Relaxed structures from a DFT study of cyclo[C(CH3)CH2CH2CHCH] adsorbed on Si-terminated PtSi(011) (axes b < a < c)

They can include metastable forms and reference structures, such as a clean host or a free molecule. Learned potentials proposed many of the starting structures, and made any amorphous part.

A slab (C6H9Pt48Si48), relaxed in rev-vdW-DF2 with the first 48 atoms held:
111
Lattice="13.2958 0 0 -5.9615 11.8844 0 0 0 25" pbc="T T F"
Si 6.135 1.099 6
Si 12.101 1.52 6
Si 1.321 4.07 6
Si 7.286 4.491 6
Si -3.494 7.041 6
Si 2.472 7.462 6
Si 4.988 10.012 6
Si -2.342 10.433 6
Pt 3.877 0.831 6.859
Pt 8.06 2.352 6.859
Pt -0.938 3.802 6.859
Pt 3.245 5.323 6.859
Pt 7.544 6.773 6.859
Pt -1.569 8.294 6.859
Pt 2.729 9.744 6.859
Pt 6.912 11.265 6.859
Pt 10.164 0.376 7.21
Pt 1.167 1.826 7.21
Pt 5.35 3.347 7.21
Pt 9.648 4.797 7.21
Pt 0.535 6.318 7.21
Pt 4.834 7.768 7.21
Pt -4.279 9.289 7.21
Pt 0.019 10.739 7.21
Si 7.906 0.108 8.069
Si 10.422 2.658 8.069
Si 3.091 3.079 8.069
Si 5.607 5.629 8.069
Si -1.723 6.051 8.069
Si 0.793 8.601 8.069
Si 6.758 9.022 8.069
Si -4.021 11.572 8.069
Si 4.608 0.151 9.099
Si 7.124 2.701 9.099
Si -0.206 3.122 9.099
Si 2.31 5.672 9.099
Si 8.275 6.093 9.099
Si -2.505 8.643 9.099
Si 3.461 9.065 9.099
Si 5.977 11.615 9.099
Pt 0.567 0.984 9.958
Pt 4.866 2.433 9.958
Pt 9.049 3.955 9.958
Pt 0.051 5.405 9.958
Pt 4.234 6.926 9.958
Pt 8.533 8.376 9.958
Pt -0.58 9.897 9.958
Pt 3.719 11.347 9.958
Pt 6.953 0.472 10.266
Pt 11.175 1.97 10.254
Pt 2.134 3.441 10.27
Pt 6.359 4.935 10.257
Pt -2.679 6.411 10.26
Pt 1.546 7.912 10.264
Pt 5.8 9.38 10.255
Pt -3.259 10.884 10.258
Si 2.856 1.302 11.119
Si 8.944 1.641 11.116
Si -1.97 4.269 11.124
Si 4.128 4.606 11.127
Si 6.523 7.228 11.111
Si -0.684 7.576 11.121
Si 1.696 10.214 11.122
Si 7.774 10.582 11.082
Si -0.435 1.207 12.296
Si 5.543 1.654 12.286
Si 8.061 4.195 12.295
Si 0.72 4.599 12.293
Si 3.219 7.131 12.293
Si 9.217 7.574 12.288
Si -1.574 10.139 12.277
Si 4.369 10.536 12.276
Pt 10.531 0.972 13.013
Pt 5.744 3.958 13.036
Pt 0.902 6.916 13.042
Pt 5.207 8.322 13.026
Pt -3.913 9.899 12.986
Pt 0.397 11.342 13.046
Pt 1.54 2.39 13.073
Pt 10.033 5.399 13.058
Pt 3.61 0.442 13.208
Pt 7.841 1.894 13.201
Pt -1.234 3.388 13.205
Pt 3.011 4.833 13.208
Pt 7.259 6.385 13.228
Pt -1.786 7.849 13.204
Pt 2.432 9.321 13.194
Pt 6.651 10.789 13.202
Si 1.34 0.131 14.1
Si 4.955 6.095 14.135
Si 7.516 8.689 14.112
Si 3.845 2.714 14.185
Si 9.784 3.124 14.164
Si -0.993 5.685 14.166
Si 0.156 9.089 14.171
Si 2.667 11.617 14.158
C 6.837 10.698 15.478
H 5.803 10.88 15.8
C -5.424 11.768 15.825
C 7.416 9.332 15.918
H -3.675 9.439 15.895
H 0.067 0.838 16.112
H 5.466 8.435 16.338
C -4.512 9.642 16.584
C 6.456 8.55 16.809
C -4.544 11.147 16.92
H 6.847 7.543 17.023
H -3.534 11.585 16.969
H -4.357 9.014 17.474
H 6.313 9.077 17.768
H -5.023 11.313 17.9

A slab (C6H9Pt48Si48), relaxed in rev-vdW-DF2 with the first 48 atoms held:
111
Lattice="13.2958 0 0 -5.9615 11.8844 0 0 0 25" pbc="T T F"
Si 6.135 1.099 6
Si 12.101 1.52 6
Si 1.321 4.07 6
Si 7.286 4.491 6
Si -3.494 7.041 6
Si 2.472 7.462 6
Si 4.988 10.012 6
Si -2.342 10.433 6
Pt 3.877 0.831 6.859
Pt 8.06 2.352 6.859
Pt -0.938 3.802 6.859
Pt 3.245 5.323 6.859
Pt 7.544 6.773 6.859
Pt -1.569 8.294 6.859
Pt 2.729 9.744 6.859
Pt 6.912 11.265 6.859
Pt 10.164 0.376 7.21
Pt 1.167 1.826 7.21
Pt 5.35 3.347 7.21
Pt 9.648 4.797 7.21
Pt 0.535 6.318 7.21
Pt 4.834 7.768 7.21
Pt -4.279 9.289 7.21
Pt 0.019 10.739 7.21
Si 7.906 0.108 8.069
Si 10.422 2.658 8.069
Si 3.091 3.079 8.069
Si 5.607 5.629 8.069
Si -1.723 6.051 8.069
Si 0.793 8.601 8.069
Si 6.758 9.022 8.069
Si -4.021 11.572 8.069
Si 4.608 0.151 9.099
Si 7.124 2.701 9.099
Si -0.206 3.122 9.099
Si 2.31 5.672 9.099
Si 8.275 6.093 9.099
Si -2.505 8.643 9.099
Si 3.461 9.065 9.099
Si 5.977 11.615 9.099
Pt 0.567 0.984 9.958
Pt 4.866 2.433 9.958
Pt 9.049 3.955 9.958
Pt 0.051 5.405 9.958
Pt 4.234 6.926 9.958
Pt 8.533 8.376 9.958
Pt -0.58 9.897 9.958
Pt 3.719 11.347 9.958
Pt 6.949 0.47 10.272
Pt 11.173 1.963 10.256
Pt 2.135 3.441 10.259
Pt 6.361 4.94 10.263
Pt -2.683 6.409 10.256
Pt 1.553 7.914 10.256
Pt 5.806 9.385 10.266
Pt -3.268 10.882 10.253
Si 2.845 1.298 11.119
Si 8.944 1.634 11.128
Si -1.96 4.257 11.107
Si 4.131 4.605 11.12
Si 6.513 7.242 11.121
Si -0.712 7.614 11.09
Si 1.708 10.215 11.12
Si 7.796 10.554 11.114
Si -0.419 1.221 12.292
Si 5.539 1.627 12.293
Si 8.041 4.16 12.294
Si 0.741 4.601 12.285
Si 3.243 7.166 12.275
Si 9.191 7.565 12.279
Si -1.578 10.12 12.298
Si 4.396 10.567 12.287
Pt 10.559 0.985 13.038
Pt 5.722 3.944 13.041
Pt 10.028 5.356 13.036
Pt 0.903 6.927 12.977
Pt 5.214 8.37 13.045
Pt -3.911 9.884 13.01
Pt 1.553 2.426 13.057
Pt 0.396 11.302 13.076
Pt 3.581 0.42 13.197
Pt 7.83 1.863 13.211
Pt -1.221 3.408 13.218
Pt 3.032 4.875 13.205
Pt 7.251 6.349 13.193
Pt -1.824 7.828 13.22
Pt 2.464 9.352 13.206
Pt 6.695 10.806 13.2
Si 9.773 3.125 14.142
Si -0.964 5.71 14.096
Si 0.199 9.037 14.115
Si 1.301 0.156 14.161
Si 3.825 2.713 14.167
Si 4.975 6.116 14.167
Si 7.484 8.646 14.158
Si 2.699 11.624 14.188
C -1.599 7.71 15.51
H -1.926 10.507 15.671
H -2.629 7.888 15.846
C -0.996 6.345 15.888
H 1.202 6.383 15.877
C -0.574 8.793 15.871
C -1.205 10.084 16.387
H -1.686 5.752 16.508
C 0.37 6.618 16.562
H -0.441 10.853 16.581
C 0.372 8.123 16.889
H 1.387 8.554 16.878
H -1.74 9.882 17.332
H 0.508 5.998 17.459
H -0.046 8.296 17.898

A slab (C6H9Pt48Si48), relaxed in rev-vdW-DF2 with the first 48 atoms held:
111
Lattice="13.2958 0 0 -5.9615 11.8844 0 0 0 25" pbc="T T F"
Si 6.135 1.099 6
Si 12.101 1.52 6
Si 1.321 4.07 6
Si 7.286 4.491 6
Si -3.494 7.041 6
Si 2.472 7.462 6
Si 4.988 10.012 6
Si -2.342 10.433 6
Pt 3.877 0.831 6.859
Pt 8.06 2.352 6.859
Pt -0.938 3.802 6.859
Pt 3.245 5.323 6.859
Pt 7.544 6.773 6.859
Pt -1.569 8.294 6.859
Pt 2.729 9.744 6.859
Pt 6.912 11.265 6.859
Pt 10.164 0.376 7.21
Pt 1.167 1.826 7.21
Pt 5.35 3.347 7.21
Pt 9.648 4.797 7.21
Pt 0.535 6.318 7.21
Pt 4.834 7.768 7.21
Pt -4.279 9.289 7.21
Pt 0.019 10.739 7.21
Si 7.906 0.108 8.069
Si 10.422 2.658 8.069
Si 3.091 3.079 8.069
Si 5.607 5.629 8.069
Si -1.723 6.051 8.069
Si 0.793 8.601 8.069
Si 6.758 9.022 8.069
Si -4.021 11.572 8.069
Si 4.608 0.151 9.099
Si 7.124 2.701 9.099
Si -0.206 3.122 9.099
Si 2.31 5.672 9.099
Si 8.275 6.093 9.099
Si -2.505 8.643 9.099
Si 3.461 9.065 9.099
Si 5.977 11.615 9.099
Pt 0.567 0.984 9.958
Pt 4.866 2.433 9.958
Pt 9.049 3.955 9.958
Pt 0.051 5.405 9.958
Pt 4.234 6.926 9.958
Pt 8.533 8.376 9.958
Pt -0.58 9.897 9.958
Pt 3.719 11.347 9.958
Pt 11.201 1.966 10.242
Pt 6.949 0.464 10.271
Pt 2.136 3.441 10.265
Pt 6.355 4.944 10.262
Pt -2.684 6.408 10.284
Pt 1.545 7.912 10.267
Pt 5.802 9.383 10.262
Pt -3.267 10.885 10.267
Si 8.942 1.661 11.03
Si 2.839 1.3 11.126
Si -1.963 4.274 11.124
Si 4.12 4.616 11.116
Si 6.507 7.244 11.126
Si -0.687 7.582 11.129
Si 1.696 10.205 11.132
Si 7.798 10.548 11.119
Si -0.425 1.225 12.278
Si 5.494 1.635 12.271
Si 8.025 4.215 12.279
Si 0.709 4.627 12.295
Si 3.228 7.182 12.296
Si 9.201 7.567 12.302
Si -1.58 10.119 12.295
Si 4.388 10.545 12.301
Pt 10.532 0.988 12.936
Pt 1.54 2.432 13.045
Pt 5.702 3.951 13.035
Pt -3.901 9.885 13.041
Pt 7.802 1.906 13.084
Pt 9.989 5.367 13.12
Pt 0.919 6.945 13.053
Pt 5.199 8.373 13.068
Pt 0.377 11.319 13.08
Pt 3.575 0.421 13.208
Pt -1.244 3.408 13.21
Pt 3.009 4.875 13.197
Pt 7.227 6.375 13.213
Pt -1.8 7.82 13.212
Pt 6.693 10.807 13.199
Pt 2.435 9.384 13.252
Si 9.755 3.036 14.114
Si 2.665 11.738 14.106
Si 1.292 0.167 14.167
Si 3.803 2.719 14.165
Si -0.995 5.677 14.168
Si 4.947 6.101 14.176
Si 7.489 8.662 14.17
Si 0.131 9.071 14.184
H 11.123 0.901 15.941
H 7.396 2.924 15.887
C 10.065 1.158 16.008
C 9.564 2.517 16.047
C 9.009 0.169 16.076
H 6.844 0.634 16.248
H 4.289 10.252 16.198
H 10.229 3.241 16.542
C 8.108 2.432 16.567
H 2.576 9.986 16.586
C 7.806 0.914 16.705
C 3.408 10.698 16.686
H 8.026 2.939 17.538
H 7.757 0.627 17.77
H 3.629 10.822 17.76

A slab (C6H9Pt48Si48), relaxed in rev-vdW-DF2 with the first 48 atoms held:
111
Lattice="13.2958 0 0 -5.9615 11.8844 0 0 0 25" pbc="T T F"
Si 6.135 1.099 6
Si 12.101 1.52 6
Si 1.321 4.07 6
Si 7.286 4.491 6
Si -3.494 7.041 6
Si 2.472 7.462 6
Si 4.988 10.012 6
Si -2.342 10.433 6
Pt 3.877 0.831 6.859
Pt 8.06 2.352 6.859
Pt -0.938 3.802 6.859
Pt 3.245 5.323 6.859
Pt 7.544 6.773 6.859
Pt -1.569 8.294 6.859
Pt 2.729 9.744 6.859
Pt 6.912 11.265 6.859
Pt 10.164 0.376 7.21
Pt 1.167 1.826 7.21
Pt 5.35 3.347 7.21
Pt 9.648 4.797 7.21
Pt 0.535 6.318 7.21
Pt 4.834 7.768 7.21
Pt -4.279 9.289 7.21
Pt 0.019 10.739 7.21
Si 7.906 0.108 8.069
Si 10.422 2.658 8.069
Si 3.091 3.079 8.069
Si 5.607 5.629 8.069
Si -1.723 6.051 8.069
Si 0.793 8.601 8.069
Si 6.758 9.022 8.069
Si -4.021 11.572 8.069
Si 4.608 0.151 9.099
Si 7.124 2.701 9.099
Si -0.206 3.122 9.099
Si 2.31 5.672 9.099
Si 8.275 6.093 9.099
Si -2.505 8.643 9.099
Si 3.461 9.065 9.099
Si 5.977 11.615 9.099
Pt 0.567 0.984 9.958
Pt 4.866 2.433 9.958
Pt 9.049 3.955 9.958
Pt 0.051 5.405 9.958
Pt 4.234 6.926 9.958
Pt 8.533 8.376 9.958
Pt -0.58 9.897 9.958
Pt 3.719 11.347 9.958
Pt 6.952 0.471 10.268
Pt 11.176 1.971 10.268
Pt 2.139 3.442 10.262
Pt 6.365 4.94 10.263
Pt -2.686 6.417 10.265
Pt 1.553 7.914 10.266
Pt 5.806 9.385 10.268
Pt -3.269 10.882 10.265
Si 2.845 1.3 11.119
Si 8.942 1.64 11.125
Si -1.977 4.274 11.109
Si 4.134 4.607 11.116
Si 6.513 7.24 11.122
Si -0.69 7.593 11.089
Si 1.699 10.217 11.127
Si 7.796 10.552 11.119
Si -0.429 1.217 12.284
Si 5.54 1.642 12.292
Si 8.065 4.186 12.297
Si 0.723 4.604 12.294
Si 3.241 7.162 12.285
Si 9.207 7.573 12.283
Si -1.58 10.148 12.281
Si 4.388 10.55 12.292
Pt 10.544 0.974 13.04
Pt 5.734 3.952 13.042
Pt 0.9 6.912 13.016
Pt 5.222 8.363 13.05
Pt -3.905 9.887 13.041
Pt 1.542 2.424 13.055
Pt 10.038 5.386 13.098
Pt 0.398 11.341 13.064
Pt 3.575 0.427 13.199
Pt 7.843 1.892 13.211
Pt -1.238 3.401 13.189
Pt 3.03 4.865 13.195
Pt 7.263 6.366 13.199
Pt -1.794 7.853 13.173
Pt 2.433 9.331 13.203
Pt 6.692 10.809 13.202
Si -0.997 5.722 14.139
Si 0.144 9.05 14.119
Si 1.298 0.161 14.165
Si 3.826 2.714 14.165
Si 9.783 3.133 14.161
Si 4.977 6.107 14.16
Si 7.492 8.656 14.17
Si 2.676 11.625 14.178
H 1.086 4.369 15.729
H 2.176 6.537 15.91
C -0.722 5.645 16.049
H -1.581 5.045 16.399
C 0.647 5.047 16.476
C -0.689 7.024 16.632
H -1.572 7.664 16.691
C 1.534 6.271 16.775
C 0.551 7.383 17.032
H 1.79 9.135 17.046
H 0.496 4.462 17.397
H 2.218 6.106 17.624
C 0.973 8.68 17.634
H 0.145 9.399 17.692
H 1.374 8.524 18.65

A slab (C6H9Pt48Si48), relaxed in rev-vdW-DF2 with the first 48 atoms held:
111
Lattice="13.2958 0 0 -5.9615 11.8844 0 0 0 25" pbc="T T F"
Si 6.135 1.099 6
Si 12.101 1.52 6
Si 1.321 4.07 6
Si 7.286 4.491 6
Si -3.494 7.041 6
Si 2.472 7.462 6
Si 4.988 10.012 6
Si -2.342 10.433 6
Pt 3.877 0.831 6.859
Pt 8.06 2.352 6.859
Pt -0.938 3.802 6.859
Pt 3.245 5.323 6.859
Pt 7.544 6.773 6.859
Pt -1.569 8.294 6.859
Pt 2.729 9.744 6.859
Pt 6.912 11.265 6.859
Pt 10.164 0.376 7.21
Pt 1.167 1.826 7.21
Pt 5.35 3.347 7.21
Pt 9.648 4.797 7.21
Pt 0.535 6.318 7.21
Pt 4.834 7.768 7.21
Pt -4.279 9.289 7.21
Pt 0.019 10.739 7.21
Si 7.906 0.108 8.069
Si 10.422 2.658 8.069
Si 3.091 3.079 8.069
Si 5.607 5.629 8.069
Si -1.723 6.051 8.069
Si 0.793 8.601 8.069
Si 6.758 9.022 8.069
Si -4.021 11.572 8.069
Si 4.608 0.151 9.099
Si 7.124 2.701 9.099
Si -0.206 3.122 9.099
Si 2.31 5.672 9.099
Si 8.275 6.093 9.099
Si -2.505 8.643 9.099
Si 3.461 9.065 9.099
Si 5.977 11.615 9.099
Pt 0.567 0.984 9.958
Pt 4.866 2.433 9.958
Pt 9.049 3.955 9.958
Pt 0.051 5.405 9.958
Pt 4.234 6.926 9.958
Pt 8.533 8.376 9.958
Pt -0.58 9.897 9.958
Pt 3.719 11.347 9.958
Pt 6.949 0.479 10.259
Pt 11.175 1.963 10.272
Pt 2.137 3.444 10.263
Pt 6.359 4.941 10.266
Pt -2.68 6.411 10.257
Pt 1.543 7.903 10.252
Pt 5.805 9.386 10.253
Pt -3.271 10.879 10.26
Si 2.837 1.3 11.122
Si 8.941 1.649 11.114
Si -1.975 4.269 11.127
Si 4.127 4.61 11.121
Si 6.512 7.244 11.115
Si -0.705 7.586 11.11
Si 1.734 10.206 11.084
Si 7.791 10.553 11.124
Si -0.454 1.221 12.295
Si 5.524 1.653 12.277
Si 8.05 4.212 12.284
Si 0.689 4.591 12.293
Si 3.217 7.145 12.278
Si 9.189 7.601 12.295
Si -1.613 10.151 12.285
Si 4.369 10.55 12.296
Pt 1.535 2.423 13.042
Pt 5.72 3.955 13.044
Pt 10.018 5.425 13.037
Pt 0.862 6.903 13.019
Pt 5.203 8.362 13.009
Pt 0.389 11.336 12.987
Pt 10.501 0.96 13.08
Pt -3.919 9.904 13.059
Pt 3.572 0.439 13.207
Pt 7.831 1.938 13.195
Pt -1.272 3.375 13.209
Pt 3 4.868 13.194
Pt 7.233 6.372 13.201
Pt -1.79 7.87 13.226
Pt 2.423 9.3 13.206
Pt 6.675 10.816 13.206
Si -1.013 5.681 14.134
Si 0.15 9.136 14.116
Si 2.605 11.65 14.092
Si 1.284 0.179 14.17
Si 3.813 2.732 14.171
Si 9.753 3.167 14.184
Si 4.948 6.105 14.157
Si 7.459 8.661 14.166
C 2.263 9.43 15.489
H 3.023 8.699 15.794
C 0.825 9.129 15.907
C 2.563 10.897 15.86
H 6.678 0.227 16.001
H 4.72 10.608 16.087
H 0.703 8.088 16.251
C 3.872 11.049 16.635
C 1.305 11.416 16.622
H 10.067 0.225 16.814
C 0.45 10.176 16.958
H -0.626 10.407 16.979
H 7.566 0.087 17.524
H 3.796 10.542 17.613
H 0.72 9.786 17.954
